Relaxed structures from a DFT study of Mg on Ga's site at the coherent twin boundary on (111) in GaP (F-43m); a rotation twin

They can include metastable forms, forms that only their symmetry keeps from distorting, and reference structures, such as a clean host or a free molecule. Many lattices were held, and may come from another functional. Learned potentials proposed many of the starting structures, and made any amorphous part.

A periodic cell with the fault and a point defect at one site (143 Ga, 1 Mg and 144 P atoms, charge -1), relaxed in r2SCAN:
288
Lattice="11.5961 -6.695 0 0 13.3901 0 0 0 37.8991" pbc="T T T"
P 5.789 -3.342 2.344
P 5.808 3.353 2.343
P 0 6.683 2.344
P 9.663 -3.35 2.35
P 0 0 2.357
P 3.863 0.001 2.35
P 7.731 0 2.354
P 1.933 3.345 2.35
P 9.666 3.348 2.35
P 3.866 6.695 2.354
P 7.733 6.696 2.35
P 1.93 10.043 2.35
Ga 7.72 -4.457 3.132
Ga 5.795 -1.113 3.147
Ga 9.663 -1.12 3.147
Ga 3.877 2.238 3.132
Ga 7.735 2.233 3.147
Ga 1.934 5.574 3.147
Ga 5.802 5.582 3.147
Ga 0 8.914 3.133
Ga 3.861 8.928 3.147
Ga 1.933 -1.116 3.156
Ga 0 2.232 3.156
Ga 9.664 5.579 3.156
P 7.716 -4.454 5.484
P 1.927 -1.112 5.514
P 5.793 -1.112 5.508
P 9.663 -1.123 5.508
P 0 2.225 5.514
P 3.88 2.241 5.484
P 7.737 2.235 5.508
P 1.933 5.572 5.508
P 5.804 5.583 5.508
P 9.67 5.582 5.514
P 0.001 8.908 5.484
P 3.86 8.93 5.508
Ga 9.638 -5.564 6.303
Ga 3.857 -2.226 6.306
Ga 7.724 -2.231 6.297
Ga 1.958 1.131 6.303
Ga 5.802 1.122 6.297
Ga 9.667 1.11 6.297
Ga 0 4.453 6.306
Ga 3.873 4.464 6.297
Ga 7.739 4.468 6.306
Ga 1.931 7.805 6.297
Ga 5.794 7.817 6.297
Ga 0 11.128 6.303
P 9.59 -5.537 8.631
P 2.006 1.158 8.631
P 0 11.073 8.631
P 3.853 -2.224 8.669
P 7.712 -2.216 8.661
P 5.822 1.125 8.661
P 9.659 1.091 8.661
P 0 4.449 8.669
P 3.884 4.48 8.661
P 7.743 4.471 8.669
P 1.937 7.786 8.661
P 5.774 7.819 8.661
Ga 9.634 -3.351 9.439
Ga 5.786 -3.34 9.448
Ga 3.877 0.028 9.438
Ga 1.962 3.344 9.438
Ga 9.681 3.323 9.438
Ga 5.81 3.355 9.448
Ga 0 6.681 9.448
Ga 7.719 6.723 9.438
Ga 1.916 10.019 9.438
Mg 0 -0.001 9.473
Ga 7.731 0 9.452
Ga 3.865 6.695 9.452
P 9.66 -3.356 11.831
P 5.796 -3.346 11.833
P 3.861 0.008 11.831
P 7.731 0 11.837
P 1.936 3.34 11.831
P 5.8 3.35 11.833
P 9.672 3.348 11.831
P 0 6.692 11.833
P 3.865 6.696 11.837
P 7.735 6.702 11.831
P 1.924 10.044 11.831
P 0 0 11.945
Ga 3.859 -2.227 12.61
Ga 7.735 -2.236 12.618
Ga 5.793 1.115 12.618
Ga 9.665 1.121 12.618
Ga -0.001 4.455 12.61
Ga 3.861 4.46 12.618
Ga 7.737 4.467 12.61
Ga 1.93 7.817 12.618
Ga 5.803 7.81 12.618
Ga 9.672 -5.585 12.653
Ga 1.924 1.111 12.653
Ga 0 11.169 12.653
P 9.648 -5.57 15.022
P 3.862 -2.229 14.986
P 7.726 -2.232 14.993
P 1.948 1.125 15.022
P 5.8 1.12 14.993
P 9.665 1.112 14.993
P 0 4.459 14.987
P 3.869 4.464 14.993
P 7.734 4.466 14.986
P 1.93 7.808 14.993
P 5.795 7.815 14.993
P 0 11.141 15.022
Ga 7.722 -4.459 15.793
Ga 1.931 -1.115 15.782
Ga 5.794 -1.113 15.772
Ga 9.663 -1.12 15.773
Ga 0 2.23 15.782
Ga 3.874 2.237 15.793
Ga 7.735 2.234 15.772
Ga 1.932 5.575 15.773
Ga 5.801 5.582 15.772
Ga 9.665 5.58 15.782
Ga -0.001 8.917 15.793
Ga 3.861 8.929 15.773
P 5.797 -1.114 18.147
P 9.663 -1.117 18.148
P 7.733 2.233 18.147
P 1.933 5.578 18.148
P 5.799 5.581 18.147
P 3.864 8.928 18.147
P 7.723 -4.459 18.163
P 1.935 -1.116 18.155
P 0 2.234 18.155
P 3.873 2.237 18.163
P 9.662 5.579 18.155
P 0 8.919 18.163
Ga 5.791 -3.343 18.94
Ga 9.662 -3.347 18.937
Ga 0 0 18.936
Ga 3.866 0.002 18.937
Ga 7.731 0 18.931
Ga 1.934 3.348 18.937
Ga 9.664 3.347 18.937
Ga 5.804 3.352 18.94
Ga 0 6.688 18.94
Ga 3.865 6.695 18.931
Ga 7.729 6.696 18.938
Ga 1.932 10.042 18.938
P 5.795 -3.345 21.31
P 9.663 -3.346 21.309
P 0 0.001 21.307
P 3.866 0.001 21.309
P 7.731 0 21.304
P 1.933 3.349 21.309
P 5.801 3.35 21.31
P 9.663 3.347 21.308
P 0 6.692 21.31
P 3.865 6.696 21.304
P 7.73 6.696 21.309
P 1.933 10.042 21.309
Ga 9.663 -5.579 22.093
Ga 3.864 -2.23 22.096
Ga 7.73 -2.23 22.093
Ga 1.933 1.117 22.093
Ga 5.799 1.117 22.093
Ga 9.663 1.115 22.093
Ga 0 4.462 22.096
Ga 3.866 4.465 22.093
Ga 7.732 4.465 22.096
Ga 1.933 7.81 22.093
Ga 5.797 7.811 22.093
Ga 0 11.159 22.093
P 9.663 -5.579 24.462
P 3.864 -2.231 24.464
P 7.73 -2.231 24.462
P 1.932 1.117 24.462
P 5.798 1.117 24.462
P 9.663 1.116 24.462
P 0 4.463 24.465
P 3.865 4.464 24.462
P 7.731 4.464 24.464
P 1.933 7.811 24.462
P 5.797 7.812 24.462
P 0 11.159 24.462
Ga 7.73 -4.463 25.249
Ga 5.797 -1.115 25.25
Ga 9.662 -1.116 25.25
Ga 3.865 2.232 25.249
Ga 7.731 2.232 25.25
Ga 1.933 5.579 25.25
Ga 5.798 5.58 25.25
Ga -0.001 8.927 25.249
Ga 1.932 -1.115 25.25
Ga -0.001 2.232 25.25
Ga 9.663 5.58 25.25
Ga 3.864 8.927 25.25
P 7.73 -4.463 27.615
P 1.932 -1.115 27.616
P 5.797 -1.115 27.616
P 9.662 -1.115 27.616
P -0.001 2.232 27.616
P 3.865 2.232 27.615
P 7.73 2.232 27.616
P 1.932 5.58 27.616
P 5.797 5.58 27.616
P 9.663 5.58 27.616
P -0.001 8.927 27.615
P 3.864 8.928 27.616
Ga 5.797 -3.347 28.41
Ga 9.662 -3.347 28.41
Ga -0.001 0 28.41
Ga 3.864 0.001 28.41
Ga 7.729 0.001 28.41
Ga 1.932 3.348 28.41
Ga 5.797 3.348 28.41
Ga 9.663 3.348 28.41
Ga -0.001 6.696 28.41
Ga 3.864 6.696 28.41
Ga 7.729 6.696 28.41
Ga 1.931 10.043 28.41
P 5.798 -3.347 30.787
P 9.663 -3.348 30.787
P 0 0 30.787
P 3.865 0 30.787
P 7.731 0 30.787
P 1.933 3.347 30.787
P 5.798 3.348 30.787
P 9.663 3.347 30.787
P 0 6.695 30.787
P 3.865 6.695 30.787
P 7.731 6.695 30.787
P 1.932 10.042 30.787
Ga 7.731 -4.463 31.581
Ga 1.933 -1.116 31.579
Ga 5.798 -1.115 31.58
Ga 9.663 -1.116 31.58
Ga 0 2.232 31.579
Ga 3.865 2.232 31.58
Ga 7.731 2.232 31.579
Ga 1.933 5.579 31.58
Ga 5.798 5.58 31.579
Ga 9.664 5.579 31.579
Ga 0 8.927 31.581
Ga 3.865 8.927 31.58
P 7.731 -4.464 33.943
P 1.932 -1.116 33.941
P 5.798 -1.116 33.941
P 9.663 -1.116 33.942
P 0 2.23 33.941
P 3.865 2.231 33.943
P 7.731 2.231 33.941
P 1.933 5.579 33.941
P 5.798 5.579 33.941
P 9.664 5.579 33.94
P 0 8.926 33.943
P 3.865 8.926 33.941
Ga 9.664 -5.58 34.735
Ga 3.864 -2.231 34.731
Ga 7.731 -2.231 34.735
Ga 1.933 1.116 34.735
Ga 5.798 1.115 34.734
Ga 9.663 1.116 34.735
Ga 0 4.462 34.731
Ga 3.865 4.464 34.734
Ga 7.732 4.464 34.731
Ga 1.933 7.811 34.735
Ga 5.798 7.81 34.734
Ga 0 11.158 34.735
P 9.664 -5.58 37.096
P 3.862 -2.231 37.091
P 7.73 -2.232 37.096
P 1.932 1.115 37.096
P 5.798 1.115 37.096
P 9.663 1.115 37.096
P 0 4.459 37.092
P 3.866 4.463 37.096
P 7.734 4.464 37.091
P 1.932 7.81 37.096
P 5.797 7.81 37.096
P 0 11.159 37.096
Ga 5.793 -3.346 37.885
Ga 9.664 -3.349 37.89
Ga 0 -0.001 37.895
Ga 3.865 -0.001 37.89
Ga 7.73 -0.001 37.892
Ga 1.933 3.346 37.89
Ga 5.803 3.35 37.885
Ga 9.664 3.347 37.89
Ga 0 6.689 37.885
Ga 3.865 6.694 37.892
Ga 7.731 6.694 37.89
Ga 1.932 10.043 37.89

A periodic cell with the fault and a point defect at one site (143 Ga, 1 Mg and 144 P atoms, charge -1), relaxed in r2SCAN:
288
Lattice="11.5961 -6.695 0 0 13.3901 0 0 0 37.8991" pbc="T T T"
P 5.796 -3.347 2.351
P 9.664 -3.348 2.354
P 0 0 2.354
P 3.864 0 2.354
P 7.729 0.001 2.351
P 1.932 3.347 2.354
P 5.797 3.347 2.354
P 9.665 3.348 2.351
P -0.001 6.693 2.352
P 3.865 6.693 2.351
P 7.732 6.696 2.351
P 1.932 10.043 2.354
Ga 7.729 -4.462 3.144
Ga 5.797 -1.116 3.147
Ga 9.661 -1.115 3.144
Ga 7.732 2.233 3.144
Ga 1.933 5.579 3.147
Ga 5.8 5.58 3.144
Ga 9.663 5.579 3.147
Ga 0 8.925 3.145
Ga 3.864 8.924 3.144
Ga 1.932 -1.115 3.152
Ga 0.001 2.231 3.151
Ga 3.864 2.231 3.151
P 7.728 -4.461 5.503
P 1.932 -1.113 5.511
P 5.797 -1.115 5.507
P 9.659 -1.115 5.503
P 0.002 2.23 5.511
P 3.863 2.231 5.511
P 7.734 2.235 5.503
P 1.932 5.578 5.507
P 5.802 5.581 5.503
P 9.664 5.58 5.507
P 0.001 8.923 5.504
P 3.864 8.923 5.503
Ga 9.659 -5.575 6.297
Ga 7.729 -2.23 6.303
Ga 11.591 -2.23 6.297
Ga 1.933 1.116 6.329
Ga 5.802 1.12 6.297
Ga 9.663 1.116 6.3
Ga 3.871 4.465 6.297
Ga 7.733 4.465 6.303
Ga 1.933 7.809 6.303
Ga 5.798 7.811 6.299
Ga 0.001 11.153 6.298
Ga 3.864 11.153 6.297
P 9.656 -5.576 8.651
P 7.731 -2.231 8.663
P 11.59 -2.227 8.651
P 1.933 1.116 8.684
P 5.806 1.12 8.651
P 9.664 1.116 8.658
P 3.872 4.468 8.65
P 7.732 4.464 8.663
P 1.933 7.811 8.663
P 5.798 7.811 8.658
P 0 11.15 8.651
P 3.866 11.151 8.651
Ga 9.665 -3.348 9.461
Ga 3.889 -0.013 9.462
Ga 7.733 0.002 9.46
Ga 11.595 0.001 9.461
Ga 5.797 3.347 9.462
Ga 9.665 3.346 9.461
Ga 1.933 3.374 9.462
Ga 3.868 6.695 9.46
Ga 7.73 6.697 9.46
Ga 11.574 6.682 9.463
Ga 1.933 10.044 9.462
Ga 5.798 10.041 9.46
P 9.674 -3.354 11.837
P 3.95 -0.047 11.799
P 7.756 -0.006 11.836
P 11.589 0.024 11.836
P 5.788 3.343 11.837
P 9.646 3.329 11.836
P 1.933 3.444 11.799
P 11.513 6.646 11.8
P 3.872 6.72 11.836
P 7.706 6.689 11.835
P 5.816 10.025 11.835
P 1.933 10.055 11.837
Ga 3.892 -2.231 12.608
Ga 7.742 -2.238 12.616
Mg 1.933 1.116 12.611
Ga 5.812 1.093 12.607
Ga 9.663 1.116 12.625
Ga 0.014 4.486 12.608
Ga 3.852 4.487 12.608
Ga 7.721 4.458 12.616
Ga 11.569 4.463 12.608
Ga 1.933 7.823 12.616
Ga 5.798 7.811 12.625
Ga 9.65 7.787 12.608
P 9.669 -5.576 14.987
P 3.861 -2.228 14.987
P 7.732 -2.231 14.988
P 5.794 1.12 14.987
P 9.664 1.116 14.996
P 0 4.457 14.987
P 3.866 4.458 14.987
P 7.73 4.464 14.989
P 1.933 7.812 14.988
P 5.798 7.812 14.996
P 0.006 11.162 14.987
P 1.933 1.116 15.081
Ga 7.738 -4.466 15.772
Ga 1.933 -1.101 15.801
Ga 5.794 -1.113 15.767
Ga 9.669 -1.12 15.772
Ga 0.013 2.224 15.8
Ga 3.852 2.224 15.8
Ga 7.725 2.229 15.771
Ga 1.933 5.574 15.767
Ga 5.792 5.576 15.771
Ga 9.667 5.581 15.767
Ga 0.001 8.934 15.772
Ga 3.864 8.934 15.772
P 7.729 -4.461 18.148
P 5.796 -1.115 18.144
P 9.661 -1.117 18.148
P 7.732 2.234 18.148
P 1.933 5.577 18.144
P 5.801 5.579 18.148
P 9.665 5.58 18.144
P 0.002 8.924 18.148
P 3.863 8.925 18.148
P 11.582 -4.455 18.172
P 3.881 2.241 18.171
P 1.933 12.257 18.172
Ga 5.795 -3.346 18.93
Ga 9.655 -3.343 18.948
Ga 0.001 0.001 18.934
Ga 3.864 0.002 18.934
Ga 7.728 0.001 18.929
Ga 1.933 3.345 18.934
Ga 9.666 3.348 18.929
Ga 5.806 3.352 18.947
Ga 0 6.692 18.93
Ga 3.865 6.692 18.929
Ga 7.733 6.697 18.929
Ga 1.932 10.034 18.948
P 5.797 -3.347 21.305
P 9.657 -3.344 21.317
P 3.866 -0.001 21.308
P 7.73 0.001 21.304
P 1.933 3.349 21.308
P 9.664 3.347 21.304
P 5.804 3.351 21.317
P 0 6.693 21.305
P 3.865 6.694 21.304
P 7.731 6.696 21.304
P 11.595 6.694 21.308
P 1.933 10.036 21.318
Ga 9.662 -5.579 22.092
Ga 3.865 -2.232 22.093
Ga 7.726 -2.229 22.096
Ga 1.932 1.116 22.09
Ga 5.798 1.116 22.093
Ga 9.663 1.115 22.089
Ga -0.001 4.463 22.093
Ga 3.865 4.463 22.093
Ga 7.735 4.466 22.095
Ga 1.932 7.805 22.096
Ga 5.797 7.811 22.089
Ga 0 11.157 22.093
P 9.662 -5.579 24.464
P 3.865 -2.232 24.464
P 7.728 -2.23 24.466
P 1.932 1.116 24.462
P 5.798 1.116 24.464
P 9.663 1.116 24.461
P -0.001 4.464 24.464
P 3.865 4.464 24.464
P 7.733 4.465 24.466
P 1.932 7.808 24.466
P 5.798 7.811 24.461
P -0.001 11.158 24.464
Ga 7.729 -4.463 25.249
Ga 1.932 -1.116 25.248
Ga 9.662 -1.115 25.249
Ga -0.001 2.232 25.248
Ga 3.864 2.232 25.249
Ga 7.731 2.232 25.249
Ga 5.798 5.58 25.249
Ga -0.001 8.926 25.249
Ga 3.865 8.926 25.249
Ga 5.796 -1.115 25.252
Ga 1.932 5.578 25.252
Ga 9.664 5.58 25.252
P 7.729 -4.463 27.617
P 11.595 -4.463 27.617
P 1.931 -1.115 27.617
P 5.796 -1.115 27.619
P 9.662 -1.115 27.617
P 3.864 2.232 27.617
P 7.73 2.232 27.617
P 11.595 2.232 27.617
P 1.931 5.579 27.619
P 5.797 5.58 27.617
P 9.663 5.58 27.619
P 3.864 8.927 27.617
Ga 5.797 -3.347 28.411
Ga 9.662 -3.347 28.41
Ga -0.001 0.001 28.411
Ga 3.863 0.001 28.411
Ga 7.729 0.001 28.411
Ga 11.595 0 28.411
Ga 1.931 3.348 28.411
Ga 5.797 3.348 28.41
Ga 9.662 3.348 28.41
Ga 3.864 6.695 28.411
Ga 7.729 6.696 28.411
Ga 1.931 10.043 28.41
P 5.798 -3.347 30.79
P 9.663 -3.347 30.789
P 0 0 30.79
P 3.865 0 30.79
P 7.73 0 30.79
P 1.932 3.348 30.79
P 5.798 3.348 30.789
P 9.663 3.348 30.789
P -0.001 6.695 30.79
P 3.865 6.695 30.79
P 7.73 6.695 30.79
P 1.932 10.043 30.789
Ga 7.731 -4.463 31.581
Ga 1.933 -1.116 31.581
Ga 5.798 -1.115 31.581
Ga 9.663 -1.116 31.581
Ga 0 2.232 31.58
Ga 3.865 2.232 31.58
Ga 7.731 2.232 31.581
Ga 1.933 5.579 31.581
Ga 5.798 5.579 31.58
Ga 9.663 5.579 31.58
Ga 0 8.927 31.581
Ga 3.865 8.927 31.581
P 7.73 -4.464 33.944
P 1.932 -1.116 33.944
P 5.798 -1.116 33.944
P 9.663 -1.116 33.944
P 0 2.231 33.944
P 3.865 2.231 33.944
P 7.73 2.231 33.944
P 1.932 5.579 33.945
P 5.797 5.578 33.944
P 9.663 5.579 33.944
P 0 8.926 33.944
P 3.865 8.926 33.944
Ga 9.663 -5.579 34.734
Ga 3.865 -2.232 34.735
Ga 7.731 -2.232 34.735
Ga 1.933 1.116 34.735
Ga 5.797 1.115 34.735
Ga 9.663 1.116 34.734
Ga 0 4.462 34.735
Ga 3.865 4.463 34.735
Ga 7.73 4.463 34.735
Ga 1.933 7.811 34.735
Ga 5.798 7.81 34.734
Ga 0 11.158 34.734
P 9.663 -5.58 37.098
P 3.864 -2.232 37.098
P 7.73 -2.233 37.098
P 1.932 1.115 37.098
P 5.796 1.115 37.098
P 9.662 1.115 37.098
P -0.001 4.462 37.098
P 3.864 4.462 37.098
P 7.73 4.463 37.098
P 1.932 7.811 37.098
P 5.797 7.81 37.097
P 0 11.158 37.098
Ga 5.797 -3.348 37.89
Ga 9.663 -3.349 37.892
Ga 0 0 37.892
Ga 3.864 0 37.892
Ga 7.729 0 37.889
Ga 1.932 3.347 37.892
Ga 5.797 3.347 37.891
Ga 9.663 3.347 37.889
Ga -0.001 6.694 37.89
Ga 3.865 6.694 37.889
Ga 7.731 6.695 37.889
Ga 1.932 10.043 37.892

A periodic cell with the fault and a point defect at one site (143 Ga, 1 Mg and 144 P atoms, charge -1), relaxed in r2SCAN:
288
Lattice="11.5961 -6.695 0 0 13.3901 0 0 0 37.8991" pbc="T T T"
Ga 0 0.001 0
Ga 3.865 0.001 0
Ga 1.932 3.348 0
P 9.647 -3.338 2.327
P 5.813 3.357 2.327
P 1.932 10.025 2.327
P 5.792 -3.345 2.352
P 0.006 0.004 2.357
P 3.859 0.004 2.357
P 7.724 0.005 2.352
P 11.595 -0.006 2.352
P 1.932 3.342 2.357
P 9.67 3.35 2.352
P 3.866 6.689 2.352
P 7.736 6.699 2.352
Ga 7.727 -4.457 3.142
Ga 11.569 -4.447 3.146
Ga 5.789 -1.111 3.149
Ga 9.656 -1.115 3.142
Ga 3.891 2.247 3.146
Ga 7.734 2.239 3.142
Ga 1.933 5.571 3.149
Ga 5.805 5.58 3.142
Ga 9.672 5.584 3.149
Ga 0.003 8.921 3.143
Ga 3.861 8.921 3.142
Ga 1.932 12.244 3.147
P 11.521 -4.42 5.475
P 5.788 -1.11 5.513
P 9.645 -1.101 5.508
P 7.753 2.24 5.507
P 11.591 2.209 5.508
P 3.941 2.275 5.475
P 1.933 5.568 5.513
P 5.816 5.594 5.507
P 9.674 5.585 5.513
P 3.87 8.904 5.507
P 7.708 8.934 5.507
P 1.933 12.188 5.475
Ga 9.652 -5.555 6.278
Ga 7.72 -2.226 6.29
Ga 11.57 -2.234 6.278
Mg 1.933 1.116 6.298
Ga 5.81 1.14 6.278
Ga 9.663 1.116 6.291
Ga 3.892 4.461 6.278
Ga 7.742 4.47 6.29
Ga 1.933 7.799 6.29
Ga 5.798 7.81 6.29
Ga 0.016 11.137 6.278
Ga 3.85 11.137 6.278
P 9.67 -5.582 8.659
P 3.864 -2.226 8.659
P 7.73 -2.232 8.663
P 5.792 1.113 8.659
P 9.663 1.115 8.663
P 0.005 4.459 8.659
P 3.861 4.458 8.659
P 7.732 4.463 8.663
P 1.933 7.81 8.663
P 5.798 7.809 8.662
P 0.002 11.164 8.659
P 1.933 1.115 8.759
Ga 9.668 -3.351 9.448
Ga 7.724 0.003 9.447
Ga 5.795 3.344 9.447
Ga 9.671 3.351 9.448
Ga 0 6.687 9.447
Ga 3.866 6.686 9.448
Ga 7.738 6.699 9.447
Ga 1.933 10.047 9.448
Ga 5.791 10.045 9.447
Ga 0.013 0.006 9.481
Ga 3.854 0.006 9.48
Ga 1.933 3.333 9.481
P 5.799 -3.349 11.836
P 9.666 -3.35 11.837
P 7.732 -0.001 11.836
P 5.796 3.345 11.837
P 9.663 3.346 11.836
P -0.001 6.696 11.836
P 3.866 6.695 11.836
P 7.73 6.694 11.836
P 1.933 10.045 11.837
P 3.878 -0.008 11.863
P 1.932 3.361 11.863
P 11.584 6.687 11.864
Ga 7.733 -2.234 12.621
Ga 11.593 -2.228 12.634
Ga 1.933 1.115 12.619
Ga 5.803 1.115 12.633
Ga 9.663 1.115 12.621
Ga 3.868 4.467 12.634
Ga 7.729 4.461 12.621
Ga 11.594 4.458 12.634
Ga 1.933 7.812 12.62
Ga 5.798 7.81 12.621
Ga 9.658 7.81 12.633
Ga 3.868 11.153 12.633
P 9.661 -5.578 15.003
P 7.73 -2.232 14.994
P 11.593 -2.231 15.003
P 1.933 1.115 14.995
P 5.802 1.117 15.003
P 9.664 1.115 14.995
P 3.87 4.464 15.003
P 7.732 4.463 14.994
P 1.933 7.809 14.994
P 5.799 7.81 14.995
P 0.001 11.153 15.003
P 3.866 11.153 15.003
Ga 7.729 -4.463 15.783
Ga 1.934 -1.116 15.781
Ga 5.799 -1.117 15.781
Ga 9.661 -1.116 15.783
Ga 0.001 2.231 15.781
Ga 3.865 2.23 15.781
Ga 7.734 2.233 15.783
Ga 1.933 5.578 15.781
Ga 5.801 5.58 15.783
Ga 9.664 5.578 15.781
Ga 0.001 8.923 15.783
Ga 3.865 8.922 15.783
P 7.73 -4.464 18.154
P 1.933 -1.118 18.153
P 5.799 -1.117 18.153
P 9.662 -1.116 18.154
P 0.001 2.23 18.153
P 3.866 2.23 18.153
P 7.734 2.231 18.154
P 1.934 5.578 18.153
P 5.801 5.579 18.154
P 9.664 5.578 18.153
P 0.001 8.923 18.154
P 3.866 8.923 18.154
Ga 5.798 -3.349 18.939
Ga 9.663 -3.349 18.938
Ga 0.001 -0.001 18.939
Ga 3.866 -0.002 18.938
Ga 7.731 0 18.94
Ga 1.934 3.346 18.938
Ga 5.799 3.346 18.938
Ga 9.666 3.346 18.94
Ga 0.001 6.692 18.94
Ga 3.866 6.692 18.94
Ga 7.733 6.694 18.94
Ga 1.934 10.04 18.938
P 5.798 -3.348 21.308
P 9.664 -3.348 21.307
P 0 -0.001 21.308
P 3.866 -0.001 21.308
P 7.731 0 21.309
P 1.933 3.347 21.308
P 5.799 3.347 21.308
P 9.664 3.347 21.309
P 0 6.694 21.309
P 3.866 6.694 21.309
P 7.732 6.695 21.309
P 1.933 10.041 21.307
Ga 9.664 -5.58 22.095
Ga 3.865 -2.233 22.095
Ga 7.731 -2.233 22.095
Ga 1.933 1.115 22.095
Ga 5.798 1.115 22.096
Ga 9.664 1.115 22.096
Ga 0 4.462 22.095
Ga 3.866 4.462 22.095
Ga 7.731 4.463 22.095
Ga 1.933 7.81 22.095
Ga 5.798 7.81 22.096
Ga 0.001 11.157 22.095
P 9.663 -5.58 24.462
P 3.865 -2.232 24.462
P 7.73 -2.232 24.462
P 1.932 1.115 24.462
P 5.798 1.116 24.462
P 9.663 1.115 24.463
P 0 4.463 24.462
P 3.865 4.463 24.462
P 7.731 4.463 24.462
P 1.932 7.81 24.462
P 5.798 7.81 24.463
P 0 11.158 24.462
Ga 7.731 -4.464 25.251
Ga 1.933 -1.117 25.251
Ga 5.798 -1.116 25.251
Ga 9.663 -1.117 25.251
Ga 0 2.231 25.251
Ga 3.865 2.231 25.251
Ga 7.731 2.231 25.251
Ga 1.933 5.578 25.251
Ga 5.798 5.579 25.251
Ga 9.663 5.579 25.251
Ga 0 8.927 25.251
Ga 3.865 8.926 25.251
P 7.73 -4.463 27.615
P 11.595 -4.463 27.615
P 1.932 -1.116 27.614
P 5.797 -1.116 27.615
P 9.663 -1.116 27.615
P 3.865 2.232 27.615
P 7.73 2.232 27.615
P 1.932 5.579 27.615
P 5.797 5.579 27.615
P 9.663 5.579 27.615
P -0.001 8.927 27.615
P 3.864 8.927 27.615
Ga 5.797 -3.348 28.411
Ga 9.662 -3.347 28.411
Ga -0.001 0 28.411
Ga 3.864 0 28.41
Ga 7.73 0 28.41
Ga 1.932 3.347 28.41
Ga 5.797 3.347 28.412
Ga 9.662 3.347 28.41
Ga -0.001 6.695 28.411
Ga 3.865 6.695 28.41
Ga 7.73 6.695 28.41
Ga 1.932 10.043 28.411
P 5.798 -3.347 30.786
P 9.663 -3.347 30.787
P 0 0.001 30.785
P 3.864 0.001 30.784
P 7.73 0.001 30.785
P 1.932 3.347 30.785
P 5.797 3.348 30.787
P 9.663 3.348 30.785
P -0.001 6.696 30.786
P 3.865 6.695 30.785
P 7.73 6.696 30.785
P 1.932 10.043 30.787
Ga 7.73 -4.463 31.58
Ga 1.932 -1.115 31.581
Ga 5.797 -1.114 31.577
Ga 9.663 -1.115 31.58
Ga 0 2.232 31.581
Ga 3.864 2.232 31.581
Ga 7.731 2.232 31.58
Ga 1.932 5.578 31.577
Ga 5.798 5.58 31.58
Ga 9.664 5.58 31.577
Ga -0.001 8.927 31.58
Ga 3.865 8.927 31.58
P 7.73 -4.462 33.941
P 1.932 -1.114 33.941
P 5.795 -1.114 33.936
P 9.662 -1.115 33.941
P 0 2.232 33.941
P 3.864 2.232 33.941
P 7.731 2.233 33.941
P 1.932 5.577 33.936
P 5.798 5.58 33.941
P 9.666 5.581 33.936
P -0.001 8.927 33.941
P 3.865 8.927 33.941
Ga 9.663 -5.578 34.734
Ga 3.865 -2.231 34.734
Ga 7.726 -2.228 34.729
Ga 1.933 1.117 34.739
Ga 5.797 1.116 34.734
Ga 9.663 1.116 34.736
Ga 0 4.463 34.734
Ga 3.865 4.464 34.734
Ga 7.735 4.467 34.729
Ga 1.933 7.807 34.729
Ga 5.798 7.811 34.736
Ga 0 11.159 34.734
P 9.665 -5.577 37.093
P 3.863 -2.23 37.093
P 7.72 -2.225 37.086
P 1.932 1.117 37.099
P 5.795 1.118 37.093
P 9.663 1.116 37.097
P -0.001 4.461 37.093
P 3.865 4.462 37.093
P 7.74 4.47 37.086
P 1.932 7.8 37.086
P 5.797 7.811 37.097
P 0.002 11.16 37.093
Ga 5.793 -3.346 37.89
Ga 9.651 -3.34 37.875
Ga 7.727 0.004 37.89
Ga 11.594 -0.004 37.89
Ga 9.668 3.35 37.89
Ga 5.809 3.355 37.875
Ga 3.866 6.691 37.89
Ga 7.734 6.699 37.89
Ga 1.933 10.03 37.875
